Relaxed structures from a DFT study of Rh(C2H4)2Cp adsorbed on Rh(211) precovered with 15.7 H per nm²

They can include metastable forms and reference structures, such as a clean host or a free molecule. Learned potentials proposed many of the starting structures, and made any amorphous part.

A slab (C9H41Rh121), relaxed in rev-vdW-DF2 with the first 60 atoms held:
171
Lattice="13.4753 0 0 -2.6951 13.2031 0 0 0 27.5" pbc="T T F"
Rh 6.738 0 6
Rh -0.27 1.32 6
Rh 6.199 2.641 6
Rh -0.808 3.961 6
Rh 5.66 5.281 6
Rh -1.347 6.601 6
Rh 5.121 7.922 6
Rh -1.887 9.242 6
Rh 4.582 10.562 6
Rh -2.426 11.883 6
Rh 2.156 0.44 6.778
Rh 8.624 1.76 6.778
Rh 1.617 3.081 6.778
Rh 8.085 4.401 6.778
Rh 1.078 5.721 6.778
Rh 7.546 7.042 6.778
Rh 0.539 8.362 6.778
Rh 7.007 9.682 6.778
Rh 0 11.002 6.778
Rh 6.468 12.323 6.778
Rh 11.05 0.88 7.556
Rh 4.043 2.2 7.556
Rh 10.511 3.521 7.556
Rh 3.504 4.841 7.556
Rh 9.972 6.161 7.556
Rh 2.965 7.482 7.556
Rh 9.433 8.802 7.556
Rh 2.426 10.122 7.556
Rh 8.894 11.443 7.556
Rh 1.887 12.763 7.556
Rh 0 0 8.334
Rh 6.468 1.32 8.334
Rh -0.539 2.641 8.334
Rh 5.929 3.961 8.334
Rh -1.078 5.281 8.334
Rh 5.39 6.601 8.334
Rh -1.617 7.922 8.334
Rh 4.851 9.242 8.334
Rh -2.156 10.562 8.334
Rh 4.312 11.883 8.334
Rh 8.894 0.44 9.112
Rh 1.887 1.76 9.112
Rh 8.355 3.081 9.112
Rh 1.347 4.401 9.112
Rh 7.816 5.721 9.112
Rh 0.808 7.042 9.112
Rh 7.277 8.362 9.112
Rh 0.27 9.682 9.112
Rh 6.738 11.002 9.112
Rh -0.269 12.323 9.112
Rh 4.312 0.88 9.89
Rh 10.78 2.2 9.89
Rh 3.773 3.521 9.89
Rh 10.241 4.841 9.89
Rh 3.234 6.161 9.89
Rh 9.702 7.482 9.89
Rh 2.695 8.802 9.89
Rh 9.163 10.122 9.89
Rh 2.156 11.443 9.89
Rh 8.624 12.763 9.89
Rh 13.195 1.319 10.635
Rh 6.185 2.641 10.645
Rh 12.653 3.958 10.639
Rh 12.114 6.601 10.636
Rh 11.576 9.243 10.631
Rh 4.572 10.559 10.637
Rh 11.034 11.883 10.635
Rh 4.03 13.201 10.647
Rh 5.64 5.283 10.654
Rh 5.109 7.92 10.651
Rh 2.134 0.444 11.42
Rh 8.592 1.755 11.43
Rh 1.596 3.073 11.417
Rh 8.06 4.401 11.426
Rh 1.06 5.705 11.407
Rh 7.517 7.035 11.434
Rh 0.498 8.357 11.382
Rh 6.992 9.67 11.424
Rh -0.031 11.017 11.403
Rh 6.448 12.312 11.424
Rh 11.046 0.875 12.174
Rh 4.034 2.211 12.199
Rh 10.498 3.539 12.219
Rh 3.485 4.859 12.243
Rh 9.968 6.164 12.199
Rh 2.964 7.46 12.23
Rh 9.45 8.794 12.193
Rh 2.439 10.143 12.199
Rh 8.886 11.436 12.186
Rh 1.878 12.766 12.2
Rh 12.883 2.632 13.011
Rh 5.888 3.958 13.033
Rh 12.366 5.294 12.986
Rh 11.831 7.953 12.986
H 1.586 8.579 13.011
Rh 4.851 9.233 13.013
Rh 11.3 10.537 12.988
Rh 4.288 11.863 13.03
Rh 10.744 13.193 13.017
Rh 6.448 1.313 13.061
Rh 5.36 6.598 13.096
Rh 8.897 0.416 13.784
Rh 1.833 1.759 13.769
Rh 8.353 3.072 13.78
Rh 1.295 4.4 13.753
Rh 7.839 5.718 13.792
Rh 0.723 7.045 13.778
Rh 7.333 8.353 13.796
Rh 0.208 9.683 13.767
Rh 6.734 10.979 13.804
Rh -0.316 12.305 13.766
H 0.101 1.394 14.189
H 6.633 2.845 14.205
H -0.436 4.061 14.172
H 6.13 5.301 14.199
H 5.595 8.078 14.185
H 4.95 10.647 14.207
H -2.036 11.937 14.182
H 4.518 13.181 14.203
H -0.897 6.904 14.432
Rh 10.781 2.152 14.477
Rh 3.716 3.506 14.5
Rh 10.298 4.822 14.535
Rh 2.711 8.865 14.539
Rh 9.212 10.121 14.481
Rh 2.112 11.461 14.467
Rh 8.637 12.744 14.493
Rh 4.253 0.889 14.568
Rh 9.864 7.459 14.594
H 4.742 6.497 14.725
H 5.871 1.215 14.763
Rh 3.085 6.207 14.816
H 8.491 4.466 14.941
H 1.268 5.729 14.918
H 0.358 11.073 14.93
H 2.495 0.514 14.968
H 8.976 1.828 14.96
H 1.961 3.17 14.954
H 8.006 7.106 14.95
H 7.42 9.739 14.97
H 6.859 12.385 14.97
H 11.183 3.552 15.395
H 10.229 8.989 15.365
H 11.612 0.975 15.482
H 9.47 11.551 15.481
H 4.364 2.3 15.604
H 3.822 4.828 15.608
H 2.217 12.822 15.573
Rh -0.659 8.138 15.843
H 10.22 5.176 16.337
H -0.85 5.591 16.341
C 10.58 6.293 16.271
H -1.771 10.607 16.261
C 3.472 8.598 16.563
C 2.125 9.057 16.619
C 11.985 6.396 16.73
C 3.47 7.143 16.748
H 4.358 9.22 16.697
C 2.11 6.707 16.808
H 9.836 6.761 16.943
C 1.195 7.91 16.882
C -1.097 10.023 16.89
H 1.861 10.084 16.877
H -0.157 10.512 17.149
H 1.81 5.754 17.245
H 4.316 6.604 17.175
H 10.829 8.728 17.64
C -1.582 8.968 17.658
H 12.086 6.47 17.823
H 0.782 7.943 17.908
H -1.041 8.623 18.543

A slab (C9H41Rh121), relaxed in rev-vdW-DF2 with the first 60 atoms held:
171
Lattice="13.4753 0 0 -2.6951 13.2031 0 0 0 27.5" pbc="T T F"
Rh 6.738 0 6
Rh -0.27 1.32 6
Rh 6.199 2.641 6
Rh -0.808 3.961 6
Rh 5.66 5.281 6
Rh -1.347 6.601 6
Rh 5.121 7.922 6
Rh -1.887 9.242 6
Rh 4.582 10.562 6
Rh -2.426 11.883 6
Rh 2.156 0.44 6.778
Rh 8.624 1.76 6.778
Rh 1.617 3.081 6.778
Rh 8.085 4.401 6.778
Rh 1.078 5.721 6.778
Rh 7.546 7.042 6.778
Rh 0.539 8.362 6.778
Rh 7.007 9.682 6.778
Rh 0 11.002 6.778
Rh 6.468 12.323 6.778
Rh 11.05 0.88 7.556
Rh 4.043 2.2 7.556
Rh 10.511 3.521 7.556
Rh 3.504 4.841 7.556
Rh 9.972 6.161 7.556
Rh 2.965 7.482 7.556
Rh 9.433 8.802 7.556
Rh 2.426 10.122 7.556
Rh 8.894 11.443 7.556
Rh 1.887 12.763 7.556
Rh 0 0 8.334
Rh 6.468 1.32 8.334
Rh -0.539 2.641 8.334
Rh 5.929 3.961 8.334
Rh -1.078 5.281 8.334
Rh 5.39 6.601 8.334
Rh -1.617 7.922 8.334
Rh 4.851 9.242 8.334
Rh -2.156 10.562 8.334
Rh 4.312 11.883 8.334
Rh 8.894 0.44 9.112
Rh 1.887 1.76 9.112
Rh 8.355 3.081 9.112
Rh 1.347 4.401 9.112
Rh 7.816 5.721 9.112
Rh 0.808 7.042 9.112
Rh 7.277 8.362 9.112
Rh 0.27 9.682 9.112
Rh 6.738 11.002 9.112
Rh -0.269 12.323 9.112
Rh 4.312 0.88 9.89
Rh 10.78 2.2 9.89
Rh 3.773 3.521 9.89
Rh 10.241 4.841 9.89
Rh 3.234 6.161 9.89
Rh 9.702 7.482 9.89
Rh 2.695 8.802 9.89
Rh 9.163 10.122 9.89
Rh 2.156 11.443 9.89
Rh 8.624 12.763 9.89
Rh 13.194 1.318 10.645
Rh 6.187 2.639 10.64
Rh 12.653 3.958 10.643
Rh 5.646 5.281 10.642
Rh 12.112 6.598 10.637
Rh 5.101 7.921 10.647
Rh 11.576 9.245 10.636
Rh 11.037 11.881 10.645
Rh 4.031 13.2 10.645
Rh 4.564 10.559 10.651
Rh 2.131 0.438 11.428
Rh 8.6 1.753 11.417
Rh 1.593 3.074 11.426
Rh 8.063 4.402 11.412
Rh 1.044 5.71 11.426
Rh 7.522 7.041 11.418
Rh 0.515 8.357 11.414
Rh 6.983 9.675 11.426
Rh -0.025 11.002 11.42
Rh 6.441 12.316 11.426
Rh 11.043 0.875 12.189
Rh 4.038 2.201 12.194
Rh 10.507 3.517 12.185
Rh 3.499 4.84 12.195
Rh 9.975 6.163 12.196
Rh 2.955 7.477 12.197
Rh 9.437 8.805 12.196
Rh 2.417 10.12 12.198
Rh 8.884 11.443 12.191
Rh 1.879 12.763 12.195
Rh 6.433 1.315 13.031
Rh 12.899 2.639 13.028
Rh 5.903 3.957 13.023
Rh 12.358 5.301 13.021
Rh 5.363 6.596 13.035
Rh -1.597 7.924 12.985
Rh 4.814 9.232 13.035
Rh 11.299 10.528 13.015
Rh 4.273 11.877 13.034
Rh 10.744 13.188 13.032
Rh 8.35 3.106 13.749
Rh 0.757 7.04 13.748
Rh 0.219 9.662 13.747
Rh 8.863 0.438 13.791
Rh 1.858 1.754 13.787
Rh 1.31 4.408 13.783
Rh 7.831 5.705 13.755
Rh 7.271 8.355 13.785
Rh 6.714 10.997 13.791
Rh -0.304 12.299 13.784
H 7.12 0.081 14.207
H 0.113 1.396 14.196
H 6.592 2.726 14.173
H -0.427 4.072 14.196
H 6.038 5.359 14.163
H 5.527 7.991 14.205
H 4.965 10.638 14.202
H -2.035 11.916 14.2
Rh 4.295 0.874 14.495
Rh 10.762 2.205 14.486
Rh 3.759 3.518 14.494
Rh 10.201 4.822 14.497
Rh 3.215 6.162 14.496
Rh 9.761 7.488 14.537
Rh 2.669 8.797 14.497
Rh 9.167 10.138 14.488
Rh 2.135 11.434 14.495
Rh 8.609 12.766 14.494
H 11.439 7.821 14.685
H 1.43 5.805 14.948
H 8.01 7.135 14.95
H 0.882 8.431 14.939
H 0.351 11.061 14.948
H 2.523 0.506 14.958
H 8.995 1.86 14.954
H 1.989 3.162 14.959
H 7.389 9.749 14.957
H 6.829 12.401 14.966
H 11.567 0.997 15.485
H 4.567 2.307 15.488
H 11.055 3.621 15.476
H 4.004 4.946 15.496
H 3.471 7.589 15.496
H 9.874 8.923 15.545
H 2.93 10.219 15.494
H 9.431 11.564 15.486
H 2.398 12.862 15.49
H 10.396 6.22 15.554
H 6.585 3.764 16.259
H 5.832 6.329 16.691
C 7.176 4.519 16.773
C 6.773 5.879 16.998
H 9.101 3.432 17.254
C 8.515 4.347 17.282
C 7.816 6.508 17.736
C 8.887 5.571 17.906
H 7.816 7.538 18.085
H 4.527 3.905 18.344
H 6.368 2.198 18.363
H 9.83 5.769 18.411
Rh 7.021 4.753 18.938
C 5.146 3.77 19.236
C 6.176 2.807 19.25
H 6.501 2.356 20.189
H 4.669 4.072 20.171
H 7.082 6.875 20.615
C 6.691 5.863 20.745
C 7.569 4.792 21.009
H 8.644 4.967 21.101
H 5.649 5.819 21.067
H 7.206 3.911 21.542

A slab (C9H41Rh121), relaxed in rev-vdW-DF2 with the first 60 atoms held:
171
Lattice="13.4753 0 0 -2.6951 13.2031 0 0 0 27.5" pbc="T T F"
Rh 6.738 0 6
Rh -0.27 1.32 6
Rh 6.199 2.641 6
Rh -0.808 3.961 6
Rh 5.66 5.281 6
Rh -1.347 6.601 6
Rh 5.121 7.922 6
Rh -1.887 9.242 6
Rh 4.582 10.562 6
Rh -2.426 11.883 6
Rh 2.156 0.44 6.778
Rh 8.624 1.76 6.778
Rh 1.617 3.081 6.778
Rh 8.085 4.401 6.778
Rh 1.078 5.721 6.778
Rh 7.546 7.042 6.778
Rh 0.539 8.362 6.778
Rh 7.007 9.682 6.778
Rh 0 11.002 6.778
Rh 6.468 12.323 6.778
Rh 11.05 0.88 7.556
Rh 4.043 2.2 7.556
Rh 10.511 3.521 7.556
Rh 3.504 4.841 7.556
Rh 9.972 6.161 7.556
Rh 2.965 7.482 7.556
Rh 9.433 8.802 7.556
Rh 2.426 10.122 7.556
Rh 8.894 11.443 7.556
Rh 1.887 12.763 7.556
Rh 0 0 8.334
Rh 6.468 1.32 8.334
Rh -0.539 2.641 8.334
Rh 5.929 3.961 8.334
Rh -1.078 5.281 8.334
Rh 5.39 6.601 8.334
Rh -1.617 7.922 8.334
Rh 4.851 9.242 8.334
Rh -2.156 10.562 8.334
Rh 4.312 11.883 8.334
Rh 8.894 0.44 9.112
Rh 1.887 1.76 9.112
Rh 8.355 3.081 9.112
Rh 1.347 4.401 9.112
Rh 7.816 5.721 9.112
Rh 0.808 7.042 9.112
Rh 7.277 8.362 9.112
Rh 0.27 9.682 9.112
Rh 6.738 11.002 9.112
Rh -0.269 12.323 9.112
Rh 4.312 0.88 9.89
Rh 10.78 2.2 9.89
Rh 3.773 3.521 9.89
Rh 10.241 4.841 9.89
Rh 3.234 6.161 9.89
Rh 9.702 7.482 9.89
Rh 2.695 8.802 9.89
Rh 9.163 10.122 9.89
Rh 2.156 11.443 9.89
Rh 8.624 12.763 9.89
Rh 13.193 1.321 10.636
Rh 6.184 2.649 10.645
Rh 12.656 3.959 10.625
Rh 12.112 6.593 10.637
Rh 5.109 7.909 10.649
Rh 11.564 9.234 10.648
Rh 4.568 10.562 10.638
Rh 11.034 11.884 10.643
Rh 4.028 13.201 10.633
Rh 5.649 5.29 10.663
Rh 2.132 0.441 11.428
Rh 8.6 1.758 11.414
Rh 1.604 3.077 11.41
Rh 8.053 4.407 11.433
Rh 1.056 5.712 11.417
Rh 7.516 7.026 11.44
Rh 0.51 8.357 11.416
Rh 6.983 9.68 11.411
Rh -0.03 10.995 11.417
Rh 6.444 12.314 11.414
Rh 11.055 0.881 12.188
Rh 4.056 2.206 12.196
Rh 10.499 3.519 12.187
Rh 3.526 4.813 12.185
Rh 9.935 6.147 12.211
Rh 2.973 7.482 12.164
Rh 9.412 8.793 12.204
Rh 2.429 10.131 12.188
Rh 8.9 11.447 12.202
Rh 1.889 12.777 12.194
Rh 6.436 1.357 13.026
Rh 12.922 2.642 12.999
Rh 5.925 3.944 13.043
Rh 12.344 5.262 12.99
Rh 11.834 7.903 13.023
Rh 4.848 9.201 13.013
Rh 11.289 10.557 13.047
Rh 4.282 11.903 13.048
Rh 13.458 0.017 13.052
Rh 5.366 6.599 13.242
Rh 8.897 0.45 13.719
Rh 7.251 8.357 13.706
Rh 6.732 10.998 13.744
Rh -0.241 12.331 13.745
Rh 1.926 1.793 13.779
Rh 8.282 3.071 13.771
Rh 1.316 4.386 13.793
Rh 0.769 7.022 13.77
Rh 0.269 9.673 13.761
Rh 7.664 5.657 13.967
H 7.159 0.2 14.142
H 5.059 10.632 14.123
H -1.912 11.994 14.147
H 0.197 1.536 14.178
H -0.429 4.02 14.181
H -0.881 6.55 14.192
H -1.38 9.343 14.161
Rh 3.133 6.153 14.397
Rh 4.335 0.844 14.546
Rh 10.786 2.214 14.48
Rh 3.827 3.575 14.548
Rh 10.217 4.812 14.49
Rh 9.687 7.453 14.539
Rh 2.653 8.762 14.482
Rh 2.113 11.421 14.521
Rh 9.109 10.11 14.569
Rh 8.582 12.768 14.568
H 4.336 8.913 14.675
H 11.297 7.794 14.756
H 10.727 10.436 14.762
H 3.708 11.837 14.772
H 10.201 13.087 14.765
H 2.494 0.508 14.884
H 9.088 1.872 14.876
H 8.019 7.232 14.933
H 6.825 12.391 14.945
H 2.014 3.179 14.97
H 8.534 4.399 14.982
H 1.304 5.783 14.958
H 0.896 8.426 14.962
H 7.359 9.781 14.961
H 0.34 11.073 14.956
Rh 6.148 2.598 15.507
H 11.028 3.633 15.503
C 5.622 6.729 15.531
H 2.748 10.155 15.545
H 11.394 0.98 15.586
H 10.261 6.191 15.599
H 9.697 8.838 15.619
H 9.152 11.497 15.637
H 5.94 7.766 15.7
C 6.577 5.65 15.837
C 4.299 6.336 16.036
H 8.076 0.632 16.064
C 4.343 4.89 16.289
C 5.777 4.494 16.381
H 7.433 5.923 16.468
C 4.239 0.538 16.636
C 7.393 1.163 16.729
H 3.746 7.014 16.702
H 8.574 2.976 16.805
H 3.189 0.305 16.853
H 2.201 12.896 16.891
C 4.699 1.867 17.034
H 3.632 4.502 17.024
C 7.676 2.457 17.145
H 3.871 2.574 17.128
H 6.736 0.519 17.311
H 6.049 4.274 17.424
H 5.348 1.916 17.918
H 7.237 2.84 18.07

A slab (C9H41Rh121), relaxed in rev-vdW-DF2 with the first 60 atoms held:
171
Lattice="13.4753 0 0 -2.6951 13.2031 0 0 0 27.5" pbc="T T F"
Rh 6.738 0 6
Rh -0.27 1.32 6
Rh 6.199 2.641 6
Rh -0.808 3.961 6
Rh 5.66 5.281 6
Rh -1.347 6.601 6
Rh 5.121 7.922 6
Rh -1.887 9.242 6
Rh 4.582 10.562 6
Rh -2.426 11.883 6
Rh 2.156 0.44 6.778
Rh 8.624 1.76 6.778
Rh 1.617 3.081 6.778
Rh 8.085 4.401 6.778
Rh 1.078 5.721 6.778
Rh 7.546 7.042 6.778
Rh 0.539 8.362 6.778
Rh 7.007 9.682 6.778
Rh 0 11.002 6.778
Rh 6.468 12.323 6.778
Rh 11.05 0.88 7.556
Rh 4.043 2.2 7.556
Rh 10.511 3.521 7.556
Rh 3.504 4.841 7.556
Rh 9.972 6.161 7.556
Rh 2.965 7.482 7.556
Rh 9.433 8.802 7.556
Rh 2.426 10.122 7.556
Rh 8.894 11.443 7.556
Rh 1.887 12.763 7.556
Rh 0 0 8.334
Rh 6.468 1.32 8.334
Rh -0.539 2.641 8.334
Rh 5.929 3.961 8.334
Rh -1.078 5.281 8.334
Rh 5.39 6.601 8.334
Rh -1.617 7.922 8.334
Rh 4.851 9.242 8.334
Rh -2.156 10.562 8.334
Rh 4.312 11.883 8.334
Rh 8.894 0.44 9.112
Rh 1.887 1.76 9.112
Rh 8.355 3.081 9.112
Rh 1.347 4.401 9.112
Rh 7.816 5.721 9.112
Rh 0.808 7.042 9.112
Rh 7.277 8.362 9.112
Rh 0.27 9.682 9.112
Rh 6.738 11.002 9.112
Rh -0.269 12.323 9.112
Rh 4.312 0.88 9.89
Rh 10.78 2.2 9.89
Rh 3.773 3.521 9.89
Rh 10.241 4.841 9.89
Rh 3.234 6.161 9.89
Rh 9.702 7.482 9.89
Rh 2.695 8.802 9.89
Rh 9.163 10.122 9.89
Rh 2.156 11.443 9.89
Rh 8.624 12.763 9.89
Rh 13.193 1.32 10.636
Rh 6.182 2.636 10.649
Rh 12.653 3.959 10.644
Rh 5.646 5.281 10.647
Rh 12.115 6.601 10.645
Rh 5.111 7.922 10.637
Rh 11.57 9.24 10.649
Rh 4.569 10.56 10.647
Rh 11.037 11.878 10.639
Rh 4.025 13.2 10.65
Rh 2.132 0.434 11.413
Rh 8.601 1.751 11.429
Rh 1.591 3.082 11.419
Rh 8.061 4.392 11.424
Rh 1.052 5.722 11.424
Rh 7.523 7.036 11.416
Rh 0.512 8.356 11.424
Rh 6.985 9.685 11.419
Rh -0.025 10.992 11.419
Rh 6.446 12.32 11.424
Rh 11.054 0.879 12.2
Rh 4.034 2.198 12.197
Rh 10.502 3.521 12.192
Rh 3.495 4.837 12.195
Rh 9.965 6.159 12.193
Rh 2.97 7.484 12.188
Rh 9.422 8.797 12.194
Rh 2.419 10.123 12.194
Rh 8.897 11.445 12.201
Rh 1.878 12.758 12.197
Rh 0.016 0.003 12.992
Rh 6.43 1.311 13.036
Rh 12.915 2.606 13.011
Rh 5.89 3.958 13.03
Rh 12.362 5.271 13.03
Rh 5.364 6.626 13.012
Rh 11.821 7.918 13.036
Rh 4.837 9.211 13.015
Rh 11.285 10.585 13.019
Rh 4.282 11.87 13.039
Rh 1.837 1.743 13.741
Rh 7.221 8.351 13.748
Rh -0.322 12.319 13.748
Rh 8.884 0.431 13.781
Rh 8.326 3.077 13.787
Rh 1.32 4.385 13.783
Rh 7.774 5.727 13.781
Rh 0.797 7.04 13.787
Rh 0.236 9.688 13.784
Rh 6.722 10.986 13.775
H 7.137 0.066 14.203
H 6.578 2.723 14.202
H -0.438 3.994 14.172
H 6.032 5.388 14.196
H -0.946 6.678 14.2
H -1.511 9.358 14.199
H 4.985 10.618 14.196
Rh 4.287 0.873 14.497
Rh 10.774 2.215 14.488
Rh 3.762 3.514 14.499
Rh 10.221 4.843 14.494
Rh 3.248 6.167 14.484
Rh 9.678 7.479 14.494
Rh 2.707 8.806 14.483
Rh 9.163 10.101 14.488
Rh 2.137 11.442 14.495
Rh 8.676 12.768 14.547
H 10.35 13.115 14.692
H 2.498 0.507 14.934
H 2.006 3.138 14.923
H 1.469 5.817 14.945
H 7.888 7.118 14.949
H 7.366 9.751 14.94
H 0.35 11.083 14.948
H 9.001 1.834 14.954
H 8.444 4.482 14.957
H 0.917 8.44 14.951
H 6.91 12.399 14.957
H 3.644 7.621 15.397
H 4.554 2.292 15.496
H 11.014 3.635 15.5
H 4.03 4.943 15.486
H 10.484 6.27 15.49
H 9.959 8.898 15.496
H 2.96 10.24 15.478
H 9.34 11.491 15.55
H 2.391 12.873 15.496
H 11.436 0.989 15.564
H -0.365 2.161 16.5
H -0.56 4.86 16.628
C 0.357 2.827 16.97
C 0.263 4.259 17.007
C 1.618 2.437 17.547
H 2.004 1.423 17.617
C 1.413 4.733 17.705
H 1.635 5.774 17.929
C 2.258 3.616 18.012
H 3.22 3.666 18.516
H 11.115 2.872 18.581
H 12.649 0.898 18.813
Rh 0.245 3.364 19.077
C 11.718 2.745 19.484
C 12.575 1.632 19.619
H 11.314 3.232 20.375
H 0.688 5.659 20.447
H 12.839 1.251 20.607
C 0.109 4.768 20.7
H -0.928 4.964 20.977
C 0.762 3.603 21.149
H 1.849 3.584 21.261
H 0.228 2.888 21.778

A slab (C9H41Rh121), relaxed in rev-vdW-DF2 with the first 60 atoms held:
171
Lattice="13.4753 0 0 -2.6951 13.2031 0 0 0 27.5" pbc="T T F"
Rh 6.738 0 6
Rh -0.27 1.32 6
Rh 6.199 2.641 6
Rh -0.808 3.961 6
Rh 5.66 5.281 6
Rh -1.347 6.601 6
Rh 5.121 7.922 6
Rh -1.887 9.242 6
Rh 4.582 10.562 6
Rh -2.426 11.883 6
Rh 2.156 0.44 6.778
Rh 8.624 1.76 6.778
Rh 1.617 3.081 6.778
Rh 8.085 4.401 6.778
Rh 1.078 5.721 6.778
Rh 7.546 7.042 6.778
Rh 0.539 8.362 6.778
Rh 7.007 9.682 6.778
Rh 0 11.002 6.778
Rh 6.468 12.323 6.778
Rh 11.05 0.88 7.556
Rh 4.043 2.2 7.556
Rh 10.511 3.521 7.556
Rh 3.504 4.841 7.556
Rh 9.972 6.161 7.556
Rh 2.965 7.482 7.556
Rh 9.433 8.802 7.556
Rh 2.426 10.122 7.556
Rh 8.894 11.443 7.556
Rh 1.887 12.763 7.556
Rh 0 0 8.334
Rh 6.468 1.32 8.334
Rh -0.539 2.641 8.334
Rh 5.929 3.961 8.334
Rh -1.078 5.281 8.334
Rh 5.39 6.601 8.334
Rh -1.617 7.922 8.334
Rh 4.851 9.242 8.334
Rh -2.156 10.562 8.334
Rh 4.312 11.883 8.334
Rh 8.894 0.44 9.112
Rh 1.887 1.76 9.112
Rh 8.355 3.081 9.112
Rh 1.347 4.401 9.112
Rh 7.816 5.721 9.112
Rh 0.808 7.042 9.112
Rh 7.277 8.362 9.112
Rh 0.27 9.682 9.112
Rh 6.738 11.002 9.112
Rh -0.269 12.323 9.112
Rh 4.312 0.88 9.89
Rh 10.78 2.2 9.89
Rh 3.773 3.521 9.89
Rh 10.241 4.841 9.89
Rh 3.234 6.161 9.89
Rh 9.702 7.482 9.89
Rh 2.695 8.802 9.89
Rh 9.163 10.122 9.89
Rh 2.156 11.443 9.89
Rh 8.624 12.763 9.89
Rh 13.194 1.32 10.643
Rh 6.183 2.639 10.646
Rh 12.656 3.96 10.643
Rh 5.648 5.281 10.636
Rh 12.11 6.6 10.646
Rh 5.109 7.921 10.642
Rh 11.576 9.241 10.643
Rh 4.571 10.562 10.645
Rh 11.038 11.88 10.643
Rh 4.032 13.2 10.64
Rh 2.134 0.434 11.417
Rh 8.601 1.753 11.422
Rh 1.598 3.078 11.409
Rh 8.058 4.394 11.422
Rh 1.056 5.719 11.416
Rh 7.522 7.04 11.418
Rh 0.51 8.355 11.424
Rh 6.983 9.679 11.427
Rh -0.029 10.997 11.425
Rh 6.443 12.318 11.427
Rh 11.046 0.881 12.192
Rh 4.034 2.209 12.211
Rh 10.511 3.518 12.19
Rh 3.511 4.826 12.206
Rh 9.966 6.157 12.194
Rh 2.954 7.484 12.184
Rh 9.422 8.8 12.193
Rh 2.416 10.12 12.188
Rh 8.889 11.444 12.193
Rh 1.879 12.757 12.182
Rh 6.429 1.316 13.016
Rh 12.917 2.639 13.038
Rh 5.899 3.983 13.012
Rh 12.367 5.272 13.031
Rh 5.378 6.565 13.002
Rh 11.814 7.914 13.028
Rh 4.812 9.229 13.028
Rh 11.276 10.554 13.027
Rh 4.275 11.874 13.029
Rh 10.744 13.199 13.032
Rh 1.886 1.785 13.737
Rh 1.364 4.386 13.738
Rh 7.766 5.711 13.747
Rh 8.867 0.437 13.787
Rh 8.33 3.085 13.771
Rh 0.775 7.036 13.791
Rh 7.24 8.339 13.784
Rh 0.238 9.675 13.788
Rh 6.71 10.993 13.788
Rh -0.308 12.313 13.79
H 7.123 0.084 14.192
H 0.137 1.419 14.192
H 6.593 2.747 14.162
H -0.386 4.034 14.195
H -0.965 6.675 14.204
H 5.511 7.969 14.189
H -1.506 9.318 14.2
H 4.967 10.631 14.199
H -2.047 11.962 14.204
Rh 4.294 0.852 14.463
Rh 10.775 2.2 14.494
Rh 10.228 4.841 14.494
Rh 3.237 6.189 14.452
Rh 9.681 7.473 14.495
Rh 2.678 8.805 14.491
Rh 9.144 10.116 14.494
Rh 2.139 11.437 14.493
Rh 8.61 12.759 14.493
Rh 3.808 3.528 14.655
H 2.512 0.542 14.939
H 8.458 4.475 14.94
H 1.461 5.778 14.932
H 9.004 1.839 14.953
H 7.897 7.111 14.951
H 0.903 8.429 14.966
H 7.368 9.746 14.959
H 0.36 11.079 14.966
H 6.833 12.398 14.965
H 4.422 5.09 15.114
H 4.74 2.265 15.387
H 11.589 0.987 15.48
H 11.033 3.634 15.488
H 10.487 6.266 15.494
H 3.522 7.606 15.468
H 9.947 8.9 15.487
H 2.951 10.231 15.486
H 9.425 11.549 15.48
H 2.409 12.87 15.486
H 1.924 3.315 15.942
H 6.517 1.737 16.264
H 6.811 5.104 16.382
C 2.675 3.381 16.756
H 5.373 6.138 16.87
H 7.535 3.071 17.021
C 6.684 2.392 17.119
C 6.054 5.326 17.137
H 3.042 1.216 17.27
H 2.697 5.576 17.271
C 3.051 2.256 17.59
Rh 4.889 3.556 17.596
C 2.863 4.549 17.594
C 6.205 2.021 18.38
H 5.634 1.094 18.479
C 6.244 4.972 18.482
H 7.166 4.476 18.794
C 3.28 2.718 18.923
C 3.163 4.135 18.922
H 6.675 2.377 19.299
H 5.736 5.526 19.275
H 3.514 2.095 19.782
H 3.303 4.791 19.778
